Relaxed surfaces of Ca2Ir2O7 (Fd-3m)

Miller indices refer to the conventional cell with roughly a = 10.3 Å. A slab's termination, or an adsorbate's site, needn't be the most stable one. Unless it was free, the lattice is the bulk crystal's, which may come from another functional.

A (111) slab with H added as an adsorbate (8 Ca, 1 H, 8 Ir and 28 O atoms, net moment 1.5 μB), relaxed in RPBE with the first 22 atoms held:
45
Lattice="7.3352 0 0 -3.6676 6.3525 0 0 0 25.5012" pbc="T T F"
O 1.834 1.506 6.291
O 0.387 4.011 6.291
O 3.28 4.011 6.291
Ir 0.05 2.146 6.714
Ir 3.618 2.146 6.714
Ir 1.834 5.236 6.714
Ca -1.834 5.294 6.689
O 4.03 0.209 6.798
O 6.973 0.209 6.798
O 5.501 2.758 6.798
O 0.342 2.315 8.65
O 3.325 2.315 8.65
O 1.834 4.899 8.65
O -1.834 5.294 8.817
Ca 0 0 9.682
Ca 3.668 0 9.682
Ca -1.834 3.176 9.682
Ir 1.834 3.176 9.682
O 5.501 1.059 10.431
O 1.834 1.512 10.752
O 0.393 4.008 10.752
O 3.275 4.008 10.752
O -1.834 3.621 12.236
O -3.283 6.13 12.236
O -0.385 6.13 12.236
Ir 1.834 1.059 12.674
Ca 5.501 1.059 12.669
Ir 0.001 4.235 12.674
Ir 3.667 4.235 12.674
O 0.381 2.337 13.117
O 3.287 2.337 13.117
O 1.834 4.854 13.117
O 1.834 0.631 14.592
O -0.371 4.449 14.592
O 4.038 4.449 14.592
O 5.501 1.059 14.966
Ca -0.023 2.104 15.613
Ca 3.691 2.104 15.613
Ca 1.834 5.32 15.613
Ir -1.834 5.294 15.785
O 1.834 3.176 16.65
O -1.834 3.663 16.662
O -3.246 6.109 16.662
O -0.422 6.109 16.662
H 1.834 3.176 17.618

A (111) slab (8 Ca, 8 Ir and 28 O atoms, net moment 0.2 μB), relaxed in r2SCAN with the first 18 atoms held:
44
Lattice="7.2052 0 0 -3.6026 6.2399 0 0 0 25.3128" pbc="T T F"
O 0.381 2.3 11.073
O 3.221 2.3 11.073
O 1.801 4.759 11.073
Ir 1.801 1.04 11.497
Ca 5.404 1.04 11.497
Ir 0 4.16 11.497
Ir 3.603 4.16 11.497
O -1.801 3.56 11.921
O -3.221 6.02 11.921
O -0.381 6.02 11.921
O 1.801 1.479 13.392
O 0.381 3.94 13.392
O 3.222 3.94 13.392
O 5.404 1.04 13.703
Ca 0 0 14.438
Ca 3.603 0 14.438
Ca -1.801 3.12 14.438
Ir 1.801 3.12 14.438
O -1.801 3.594 7.591
O -3.192 6.003 7.591
O -0.411 6.003 7.591
O 1.801 3.12 7.916
Ir -1.801 5.2 8.437
Ca 0.004 2.082 8.536
Ca 3.599 2.082 8.536
Ca 1.801 5.195 8.536
O 5.404 1.04 9.265
O 1.801 0.593 9.628
O -0.387 4.383 9.628
O 3.99 4.383 9.628
O -1.801 5.2 15.247
O 0.329 2.27 15.434
O 3.274 2.27 15.434
O 1.801 4.82 15.434
O 3.934 0.191 17.124
O 6.874 0.191 17.124
O 5.404 2.737 17.124
Ir 0.047 2.107 17.328
Ir 3.555 2.107 17.328
Ir 1.801 5.145 17.328
Ca -1.801 5.2 17.348
O 1.801 1.469 17.768
O 0.372 3.945 17.768
O 3.231 3.945 17.768

A (331) slab (20 Ca, 20 Ir and 70 O atoms, net moment 6.4 μB), relaxed in r2SCAN with the first 44 atoms held:
110
Lattice="7.2052 0 0 3.6026 15.703 0 0 0 26.6163" pbc="T T F"
O 5.404 5.673 11.263
Ir 3.603 4.959 11.432
Ir 7.205 4.959 11.432
Ir 5.404 12.81 11.432
Ca 9.007 12.81 11.432
O 1.801 4.244 11.6
O 3.983 11.658 12.094
O 6.825 11.658 12.094
O 5.404 1.764 12.185
O 1.801 1.24 12.308
O 3.221 6.524 12.521
O 7.587 6.524 12.521
Ca 0 0 12.6
Ca 3.603 0 12.6
Ir 1.801 7.852 12.6
Ca 5.404 7.852 12.6
O 3.221 9.179 12.68
O 7.587 9.179 12.68
O 9.007 14.463 12.892
O 5.404 13.939 13.016
O 3.983 4.045 13.106
O 6.825 4.045 13.106
O 9.007 11.459 13.601
Ca 1.801 2.893 13.769
Ir 5.404 2.893 13.769
Ir 3.603 10.744 13.769
Ir 7.205 10.744 13.769
O 5.404 10.03 13.937
O 3.983 1.74 14.432
O 6.825 1.74 14.432
O 1.801 7.549 14.522
O 5.404 7.025 14.646
Ca 3.603 5.786 14.938
Ca 7.205 5.786 14.938
O 3.984 12.31 14.859
O 6.824 12.31 14.859
Ir 5.404 13.637 14.938
Ca 9.007 13.637 14.938
O 3.984 14.964 15.017
O 6.824 14.964 15.017
O 1.801 4.546 15.23
O 5.404 4.022 15.353
O 3.222 9.831 15.444
O 7.586 9.831 15.444
O 1.803 5.782 7.605
O 3.993 10.872 7.557
O 6.812 10.873 7.552
O 5.41 5.287 7.673
Ca 9.005 12.04 7.916
Ir 5.404 11.941 7.995
O 1.793 2.847 8.059
Ca 3.619 4.21 8.06
Ca 7.189 4.21 8.057
O 4 13.319 8.074
O 6.807 13.32 8.071
O 5.4 2.354 8.417
O 3.193 8.077 8.462
O 7.617 8.078 8.462
Ir 1.802 7.027 8.973
Ca 5.406 7.059 9.003
O 9.006 14.223 9.01
O 5.404 15.587 9.061
Ir 3.652 14.851 9.155
Ir 7.154 14.851 9.154
O 3.227 5.869 9.791
O 7.584 5.87 9.793
O 9.006 11.213 9.845
O 5.408 11.593 9.862
O 3.963 0.746 10.201
O 6.844 0.747 10.199
Ir 5.403 2.057 10.221
Ca 3.555 9.83 10.207
Ca 7.254 9.83 10.21
Ca 1.8 2.047 10.288
O 3.927 3.373 10.339
O 6.88 3.374 10.339
O 5.404 8.673 10.516
O 9.008 8.193 10.677
O 3.931 13.978 10.839
O 6.876 13.978 10.839
O 1.797 1.545 15.898
Ir 3.587 0.798 16.105
Ir 7.209 0.797 16.107
Ca 5.393 8.753 16.073
Ir 9.006 8.818 16.19
O 5.399 0.096 16.379
O 5.406 13.164 16.843
O 3.24 7.856 17.026
O 3.87 2.352 17.136
O 6.918 2.351 17.121
O 7.571 7.889 17.063
O 9.005 12.882 17.055
Ca 1.804 3.558 17.2
Ir 5.391 3.499 17.296
Ca 3.57 11.546 17.344
Ca 7.243 11.537 17.341
O 9.017 10.013 17.623
O 5.405 10.361 17.58
O 3.993 15.495 17.721
O 6.8 15.499 17.717
O 5.396 6.752 17.834
Ir 3.614 6.307 17.979
Ir 7.202 6.336 17.975
O 6.832 4.526 18.1
O 3.978 4.486 18.228
O 1.81 5.896 18.189
Ir 5.401 14.294 18.367
Ca 9.003 14.504 18.374
O 3.989 13.432 19.167
O 6.816 13.439 19.169

A (211) slab (20 Ca, 20 Ir and 70 O atoms, net moment 11.7 μB), relaxed in r2SCAN with the first 40 atoms held:
110
Lattice="7.2052 0 0 0 17.6487 0 0 0 25.4183" pbc="T T F"
O 3.984 1.047 10.85
O 6.824 1.047 10.85
O 3.983 14.282 10.849
O 6.825 14.282 10.849
O 1.801 2.517 11.229
O 1.801 6.929 11.23
Ca 1.801 0 11.669
Ir 5.404 0 11.669
O 5.404 6.618 11.669
Ir 1.801 8.824 11.669
Ca 5.404 8.824 11.669
O 5.404 11.03 11.669
O 1.801 10.719 12.109
O 1.801 15.131 12.11
O 3.983 3.366 12.489
O 6.825 3.366 12.489
O 3.984 16.602 12.489
O 6.824 16.602 12.489
Ca 0 5.882 12.709
Ca 3.603 5.882 12.709
Ir 0 14.707 12.709
Ir 3.603 14.707 12.709
O 0.381 8.399 12.929
O 3.222 8.399 12.929
O 0.381 12.812 12.93
O 3.221 12.812 12.93
O 5.404 1.046 13.31
O 5.404 14.283 13.308
O 1.801 0.735 13.749
Ca 1.801 2.941 13.749
Ir 5.404 2.941 13.749
O 1.801 5.147 13.749
Ir 1.801 11.765 13.749
Ca 5.404 11.765 13.749
O 5.404 4.836 14.188
O 5.404 9.248 14.19
O 0.381 10.718 14.568
O 3.221 10.718 14.568
O 0.381 15.131 14.569
O 3.222 15.131 14.569
O 5.404 0.295 7.164
O 1.801 5.003 7.611
Ca 1.801 11.33 7.59
O 1.801 9.029 7.868
O 3.916 10.46 7.945
O 6.892 10.46 7.945
Ir 1.801 3.313 8.111
O 3.992 15.128 8.39
O 6.816 15.128 8.39
Ir 0.019 8.811 8.637
Ir 3.584 8.811 8.637
O 0.325 2.429 8.701
O 3.277 2.429 8.701
Ca 3.719 17.566 8.662
Ca 7.089 17.566 8.662
O 0.317 6.951 8.83
O 3.286 6.951 8.83
O 5.404 12.845 9.175
O 5.404 8.447 9.319
O 1.801 12.434 9.376
Ir 1.801 5.898 9.53
Ir 5.404 14.649 9.459
O 1.801 16.949 9.479
Ca 1.801 14.714 9.619
Ca 5.404 5.907 9.674
O 5.404 16.63 10.004
O 5.404 3.422 10.059
O 0.324 4.861 10.354
O 3.279 4.861 10.354
O 0.332 9.321 10.462
O 3.271 9.321 10.462
Ir 3.645 2.941 10.648
Ir 7.163 2.941 10.648
Ca 3.657 11.849 10.599
Ca 7.151 11.849 10.599
Ca 3.655 17.595 14.658
Ca 7.152 17.595 14.658
Ir 3.614 8.812 14.816
Ir 7.194 8.812 14.816
O 3.966 2.418 15.024
O 6.842 2.418 15.024
O 3.945 6.908 14.966
O 6.863 6.908 14.966
O 1.801 8.249 15.415
O 1.801 12.739 15.429
Ca 1.801 5.853 15.695
O 5.404 16.894 15.814
Ir 5.404 5.967 15.865
O 5.404 12.45 15.933
Ir 1.801 14.623 15.896
Ca 5.404 14.684 15.873
O 1.801 3.405 16.308
O 1.801 16.575 16.339
O 3.875 4.95 16.546
O 6.933 4.95 16.546
O 3.903 9.227 16.584
O 6.905 9.227 16.584
Ir 3.673 3.088 16.814
Ir 7.135 3.088 16.814
Ca 0.103 11.761 16.768
Ca 3.5 11.761 16.768
O 0.394 14.242 17.013
O 3.209 14.242 17.013
O 5.404 6.979 17.325
Ir 1.801 0.395 17.368
O 5.404 2.852 17.456
Ca 1.801 8.943 17.634
O 0.366 1.419 17.749
O 3.236 1.419 17.749
O 1.801 10.94 17.892

A (210) slab (20 Ca, 20 Ir and 70 O atoms, net moment 12.7 μB), relaxed in r2SCAN with the first 41 atoms held:
110
Lattice="10.1891 0 0 -5.0951 11.3923 0 0 0 26.4114" pbc="T T F"
O 3.82 9.025 11.168
O 6.367 8.303 11.41
Ir -0.001 1.139 11.497
Ca 5.094 1.139 11.497
Ir -2.548 6.835 11.497
Ca 2.546 6.835 11.497
O -1.274 5.368 11.584
O 1.273 4.645 11.826
O -4.362 10.822 12.066
O -1.275 10.822 12.067
O 1.811 10.822 12.067
O 6.367 5.609 12.308
O 3.82 4.886 12.548
Ir 2.546 3.417 12.636
Ca 7.641 3.417 12.636
Ca -0.001 9.114 12.636
Ir 5.093 9.114 12.636
O 1.273 1.949 12.724
O 8.915 1.226 12.964
O -1.813 7.405 13.206
O 1.273 7.405 13.206
O 4.359 7.405 13.206
O 3.82 2.19 13.446
O 6.367 1.467 13.688
Ca 2.546 0 13.775
Ir 7.641 0 13.775
Ca -0.001 5.696 13.775
Ir 5.093 5.696 13.775
O 3.82 9.924 13.862
O -3.822 9.202 14.104
O -1.275 3.987 14.345
O 1.811 3.987 14.345
O 5.828 3.987 14.345
O 1.272 10.166 14.586
O -1.275 9.442 14.826
Ca -0.001 2.278 14.914
Ir 5.093 2.278 14.914
Ir -2.549 7.974 14.914
Ca 2.546 7.974 14.914
O 6.367 6.506 15.003
O 3.82 5.783 15.243
O 1.816 1.576 7.583
O 1.339 7.604 7.771
O -0.505 9.479 7.879
O -1.249 6.898 7.973
O 6.539 4.177 8.224
Ca 2.407 5.557 8.222
Ca -4.906 11.36 8.255
O 3.718 3.472 8.366
Ir -2.445 5.558 8.396
Ir -0.156 11.036 8.575
O -3.837 9.687 8.693
O 3.366 9.77 8.693
O -1.131 4.301 8.783
Ir 2.499 2.309 9.109
O 1.271 3.773 9.093
Ir 0.099 7.833 9.076
O 6.568 0.21 9.182
Ca 7.685 2.378 9.326
O 3.748 0.732 9.413
Ca 5.028 8.104 9.37
O 3.802 6.269 9.628
O 6.783 6.369 9.758
O 0.827 6.232 9.884
O 1.253 1.076 10.027
O 8.918 0.435 10.183
Ca 5.002 4.48 10.247
Ir 2.604 10.27 10.292
Ir 0.015 4.519 10.38
O 1.323 8.738 10.384
O -1.26 8.025 10.519
Ca -2.621 10.16 10.468
O -0.777 2.833 10.924
O 6.369 2.83 10.873
O 3.254 2.86 10.897
O 8.491 0.619 15.428
O 1.284 0.544 15.527
O 4.333 0.578 15.474
O -1.271 6.808 15.795
O 1.265 6.046 15.968
Ir 0.026 10.298 16.032
Ir 2.541 4.535 16.088
Ca 7.64 4.585 16.112
Ca 5.091 10.268 16.127
O 3.788 3.013 16.171
O 6.385 2.328 16.429
O 0.809 8.578 16.581
O -3.419 8.411 16.652
O 3.772 8.57 16.813
O 1.286 3.19 16.903
O 8.969 2.674 17.05
Ca 4.998 6.711 17.031
Ir 7.724 1.108 17.108
Ca 2.617 1.069 17.194
O 1.335 11.062 17.226
Ir 0.027 6.876 17.263
O -1.126 10.448 17.619
O 3.232 5.086 17.695
O 6.218 5.085 17.749
O -0.848 5.163 17.785
Ir -2.449 9.212 18.02
O 8.715 0.029 18.18
Ca 4.932 3.504 18.187
Ca 2.319 9.193 18.201
O -3.676 10.566 18.176
Ir 0.047 3.608 18.271
O -1.307 7.809 18.394
O 1.219 7.035 18.606
O 3.868 1.839 18.967
O 0.466 3.398 19.889

A (211) slab (20 Ca, 20 Ir and 70 O atoms, net moment 10.5 μB), relaxed in r2SCAN with the first 42 atoms held:
110
Lattice="7.2052 0 0 0 17.6487 0 0 0 25.7973" pbc="T T F"
O 5.404 0.735 11.229
Ir 1.801 2.942 11.229
Ca 5.404 2.942 11.229
O 5.404 5.148 11.229
Ca 1.801 11.766 11.229
Ir 5.404 11.766 11.229
O 1.801 4.837 11.668
O 1.801 9.248 11.669
O 3.984 10.719 12.048
O 6.824 10.719 12.048
O 3.983 15.132 12.049
O 6.825 15.132 12.049
Ca 0 0 12.269
Ca 3.603 0 12.269
Ir 0 8.824 12.269
Ir 3.603 8.824 12.269
O 0.381 2.517 12.488
O 3.222 2.517 12.488
O 0.381 6.93 12.489
O 3.221 6.93 12.489
O 5.404 8.4 12.868
O 5.404 12.812 12.869
Ir 1.801 5.883 13.308
Ca 5.404 5.883 13.308
O 1.801 12.501 13.309
Ca 1.801 14.707 13.308
Ir 5.404 14.707 13.308
O 1.801 16.913 13.308
O 5.404 3.365 13.749
O 5.404 16.602 13.748
O 0.381 4.836 14.128
O 3.221 4.836 14.128
O 0.381 9.249 14.129
O 3.222 9.249 14.129
Ir 0 2.941 14.348
Ir 3.603 2.941 14.348
Ca 0 11.766 14.348
Ca 3.603 11.766 14.348
O 3.984 1.047 14.569
O 6.824 1.047 14.569
O 3.983 14.282 14.568
O 6.825 14.282 14.568
O 1.801 3.031 7.669
O 4.01 9.361 7.942
O 6.798 9.361 7.942
O 0.355 0.744 8.112
O 3.247 0.744 8.112
Ir 0.103 2.582 8.313
Ir 3.5 2.582 8.313
Ca 3.641 11.768 8.372
Ca 7.167 11.768 8.372
O 0.337 14.17 8.434
O 3.266 14.17 8.434
O 5.404 2.3 8.675
O 5.404 7.005 8.716
Ir 5.404 8.808 9.016
O 1.801 11.09 9.04
Ca 1.801 8.806 9.086
Ir 1.801 17.526 9.123
O 1.801 6.658 9.207
Ca 5.404 17.526 9.264
O 5.404 10.819 9.516
O 5.404 15.232 9.631
O 0.33 3.463 9.937
O 3.273 3.463 9.937
O 0.346 16.602 9.99
O 3.256 16.602 9.99
Ir 0.004 14.686 10.149
Ir 3.598 14.686 10.149
Ca 3.614 6.018 10.206
Ca 7.194 6.018 10.206
O 3.983 8.448 10.416
O 6.825 8.448 10.416
O 3.948 12.759 10.434
O 6.86 12.759 10.434
O 1.801 0.99 10.759
O 1.801 14.23 10.813
O 1.801 2.485 14.961
O 1.801 6.915 14.992
Ca 5.404 8.831 15.312
Ir 5.404 0.016 15.435
O 5.404 6.631 15.434
Ca 1.801 17.646 15.416
Ir 1.801 8.821 15.48
O 5.404 11.059 15.549
O 1.801 10.815 15.822
O 1.801 15.276 15.898
O 3.994 16.61 16.227
O 6.813 16.61 16.227
O 3.822 3.359 16.261
O 6.986 3.359 16.261
Ir 3.636 14.763 16.367
Ir 7.172 14.763 16.367
Ca 0.051 5.99 16.488
Ca 3.552 5.99 16.488
O 0.4 8.474 16.606
O 3.203 8.474 16.606
O 0.412 12.878 16.625
O 3.19 12.878 16.625
O 5.404 1.23 16.951
O 5.404 14.299 17.018
Ir 5.404 3.077 17.207
Ca 1.801 3.003 17.374
O 1.801 5.112 17.463
Ca 5.404 11.97 17.457
O 1.801 0.745 17.637
Ir 1.801 11.683 17.573
O 5.404 4.798 17.83
O 0.377 11.227 18.501
O 3.226 11.227 18.501

A (210) slab (20 Ca, 20 Ir and 70 O atoms, net moment 10.5 μB), relaxed in r2SCAN with the first 40 atoms held:
110
Lattice="10.1891 0 0 -5.0951 11.3923 0 0 0 26.1707" pbc="T T F"
O -1.274 4.469 11.168
O 1.273 3.746 11.41
Ir 2.547 2.278 11.497
Ca 7.642 2.278 11.497
Ir -0.001 7.975 11.497
Ca 5.094 7.975 11.497
O 3.821 0.811 11.584
O 6.368 0.088 11.826
O 0.734 6.266 12.067
O 3.82 6.266 12.067
O 6.906 6.266 12.067
O 1.273 1.052 12.308
O 8.915 0.329 12.548
Ir -0.001 4.557 12.636
Ca 5.094 4.557 12.636
Ca -2.548 10.253 12.636
Ir 2.546 10.253 12.636
O 1.273 8.785 12.724
O -1.274 8.062 12.964
O -0.735 2.848 13.206
O 3.282 2.848 13.206
O 6.368 2.848 13.206
O 3.82 9.025 13.447
O 6.367 8.303 13.688
Ir -0.001 1.139 13.775
Ca 5.094 1.139 13.775
Ir -2.548 6.835 13.775
Ca 2.546 6.835 13.775
O -1.274 5.368 13.862
O 1.273 4.645 14.104
O -4.362 10.822 14.345
O -1.275 10.822 14.345
O 1.811 10.822 14.345
O 6.367 5.609 14.586
O 3.82 4.886 14.826
Ir 2.546 3.417 14.914
Ca 7.641 3.417 14.914
Ca -0.001 9.114 14.914
Ir 5.093 9.114 14.914
O 1.273 1.949 15.003
O 5.511 6.843 6.518
O -1.691 8.173 7.355
O 1.952 8.381 7.602
O 6.322 3.222 7.804
O 3.799 2.436 8.052
Ir 5.128 6.649 8.141
Ca 0.083 6.984 8.129
Ca 7.45 1.029 8.215
O -3.676 11.09 8.223
Ir 2.649 1.03 8.397
O 3.751 10.318 8.408
O 4.251 5.088 8.64
O -1.825 5.211 8.71
O 1.134 5.178 8.655
O -1.102 11.213 8.778
Ir 2.595 9.097 9.128
O 1.316 10.564 9.113
Ir 5.14 3.371 9.156
Ca -2.508 9.185 9.233
Ca -0.11 3.567 9.366
O 3.907 7.626 9.366
O 6.382 7.057 9.507
O 8.873 1.726 9.609
O 5.921 1.678 9.835
O 1.688 1.848 9.757
O 1.288 7.908 10.051
O -1.278 7.246 10.238
Ir -2.527 5.729 10.311
Ca 2.549 5.679 10.324
Ca 5.01 11.332 10.262
O 6.377 4.22 10.435
Ir 0.037 11.354 10.366
O 3.84 3.444 10.633
O -3.827 9.711 10.897
O -0.76 9.675 10.921
O 3.258 9.684 10.927
O 8.865 1.301 15.213
O -1.705 7.482 15.426
O 1.27 7.423 15.528
O 4.305 7.426 15.475
Ca 2.471 0.106 15.945
O 3.809 2.226 15.918
O 6.393 1.542 16.017
Ir 5.084 5.745 16.039
Ir 7.67 0.024 16.1
Ca -0.017 5.716 16.128
O 3.801 9.85 16.203
O 5.895 4.03 16.532
O -3.846 9.159 16.487
O 1.663 3.903 16.645
O -1.304 4.021 16.785
Ca -0.068 2.188 17.01
O -1.323 9.476 17.016
Ir -2.554 7.856 17.115
Ca 2.57 7.888 17.073
O 1.489 10.087 17.242
O 6.314 6.525 17.339
Ir 5.173 2.423 17.351
O 3.937 5.984 17.641
O 1.237 0.572 17.724
O 8.453 0.561 17.694
Ir -0.177 10.61 17.82
Ir 2.648 4.692 18.017
O -1.469 6.795 18.135
Ca 5.066 10.444 18.059
Ca 7.459 4.68 18.173
O 1.42 6.076 18.151
O 3.829 3.358 18.484
O 4.626 0.772 18.558
O 6.42 2.66 18.653

A (311) slab (16 Ca, 16 Ir and 56 O atoms, net moment 9.8 μB), relaxed in r2SCAN with the first 32 atoms held:
88
Lattice="7.2052 0 0 -3.6026 11.948 0 0 0 27.4249" pbc="T T F"
Ca 0 5.431 11.571
Ca 3.603 5.431 11.571
Ir -1.801 11.405 11.571
Ca 1.801 11.405 11.571
O 0.381 2.915 11.793
O 3.222 2.915 11.793
O 1.801 9.003 12.443
O -0.381 10.517 12.56
O 3.984 10.517 12.56
O 5.404 4.888 12.723
O 1.801 0.773 13.004
Ir 1.801 2.716 13.107
Ca 5.404 2.716 13.107
Ir 0 8.69 13.107
Ir 3.603 8.69 13.107
O 1.801 4.658 13.21
O 5.404 0.543 13.491
O 0.381 6.862 13.654
O 3.221 6.862 13.654
O -1.801 8.376 13.771
O 0.381 2.517 14.421
O 3.222 2.517 14.421
Ca 0 0 14.643
Ca 3.603 0 14.643
Ca -1.801 5.974 14.643
Ir 1.801 5.974 14.643
O 0.381 9.431 14.865
O 3.222 9.431 14.865
O 5.404 3.572 15.515
O 0.381 5.086 15.632
O 3.221 5.086 15.632
O -1.801 11.405 15.795
O -0.374 5.322 7.377
O 3.977 5.322 7.377
O -0.327 1.376 8.397
O 3.93 1.376 8.397
Ir 5.404 5.008 8.363
Ca 1.801 4.746 8.541
O -0.399 8.457 8.734
O 4.001 8.457 8.734
Ca -0.027 10.965 8.743
Ca 3.629 10.965 8.743
O 1.801 2.644 9.404
O -0.434 4.045 9.547
O 4.037 4.045 9.547
O 1.801 10.375 9.529
O -1.801 6.193 9.918
Ir -1.801 8.186 9.908
Ir -0.021 2.196 9.993
Ir 3.624 2.196 9.993
O -1.801 10.188 10.017
Ca 1.801 8.169 10.092
O 1.801 5.986 10.273
O 0.363 0.327 10.598
O 3.239 0.327 10.598
O 5.404 1.81 10.717
O -0.39 7.994 11.316
O 3.993 7.994 11.316
O 1.801 7.253 16.092
Ca -1.801 9.216 16.087
Ir 0.029 3.253 16.157
Ir 3.574 3.253 16.157
Ir 1.801 9.192 16.165
O 1.801 11.183 16.378
O -1.801 7.056 16.584
O -0.359 1.414 16.7
O 3.962 1.414 16.7
O 1.801 2.9 16.856
O 0.341 8.903 17.513
O 3.261 8.903 17.513
Ca 1.801 0.605 17.691
Ca 0.047 6.476 17.677
Ca 3.556 6.476 17.677
Ir 5.404 0.676 17.766
O -0.197 4.004 17.995
O 3.8 4.004 17.995
O -1.801 10.187 18.545
Ir 5.404 3.98 18.937
O 1.801 5.924 18.872
O 0.344 11.857 18.859
O 3.258 11.857 18.859
O 5.404 2.123 19.034
Ir 0.099 10.04 18.966
Ir 3.504 10.04 18.966
Ca 1.801 3.839 19.213
O 5.404 5.781 19.25
O 1.801 9.72 19.669
O 1.801 1.65 19.78

A (111) slab with OH added as an adsorbate (8 Ca, 1 H, 8 Ir and 29 O atoms, net moment 0.4 μB), relaxed in RPBE with the first 22 atoms held:
46
Lattice="7.3352 0 0 -3.6676 6.3525 0 0 0 25.5012" pbc="T T F"
O -1.834 3.682 6.344
O -3.23 6.1 6.344
O -0.438 6.1 6.344
O 1.834 3.176 6.659
Ir -1.834 5.294 7.226
Ca 0.01 2.123 7.293
Ca 3.658 2.123 7.293
Ca 1.834 5.283 7.293
O 5.501 1.059 8.027
O 1.834 0.592 8.43
O -0.404 4.468 8.43
O 4.072 4.468 8.43
O 0.393 2.344 9.896
O 3.275 2.344 9.896
O 1.834 4.84 9.896
Ir 1.834 1.059 10.324
Ca 5.501 1.059 10.324
Ir 0 4.235 10.324
Ir 3.668 4.235 10.324
O -1.834 3.63 10.752
O -3.275 6.126 10.752
O -0.393 6.126 10.752
O 3.283 4.015 12.247
O 1.826 1.498 12.251
O 0.377 4.008 12.253
O 5.506 1.061 12.571
Ca -0.016 6.344 13.202
Ca 0.024 0.029 13.299
Ca -1.792 3.181 13.303
Ir 1.821 3.168 13.328
O -1.806 5.31 14.139
O 3.327 2.328 14.314
O 1.835 4.893 14.317
O 0.385 2.327 14.412
O 6.967 0.199 16.001
O 5.492 2.748 15.975
O 4.028 0.209 16.149
Ir 3.61 2.13 16.224
Ir 1.818 5.234 16.228
Ca -1.851 5.28 16.272
Ir 0.013 2.123 16.379
O 3.265 3.998 16.634
O 1.838 1.501 16.74
O 0.385 4.017 16.732
O -0.523 1.832 18.269
H 0.156 2.236 18.84
